Relaxed surfaces of LaN2Ca6 (P-3m1)

Miller indices refer to the conventional cell with roughly a = 3.7 Å, c = 22.4 Å. A slab's termination, or an adsorbate's site, needn't be the most stable one. Unless it was free, the lattice is the bulk crystal's, which may come from another functional.

A (0001) slab (6 Ca, 1 La and 2 N atoms), relaxed in r2SCAN+rVV10 with the first 4 atoms held:
9
Lattice="3.739 0 0 -1.8695 3.2381 0 0 0 34.4633" pbc="T T F"
N 0 2.159 12.078
Ca 1.87 1.079 13.299
Ca 0 0 16.91
Ca 0 2.159 20.153
Ca 0 2.159 7.863
N 1.87 1.079 9.002
La 0 0 10.593
Ca 1.87 1.079 23.405
Ca 0 0 26.587
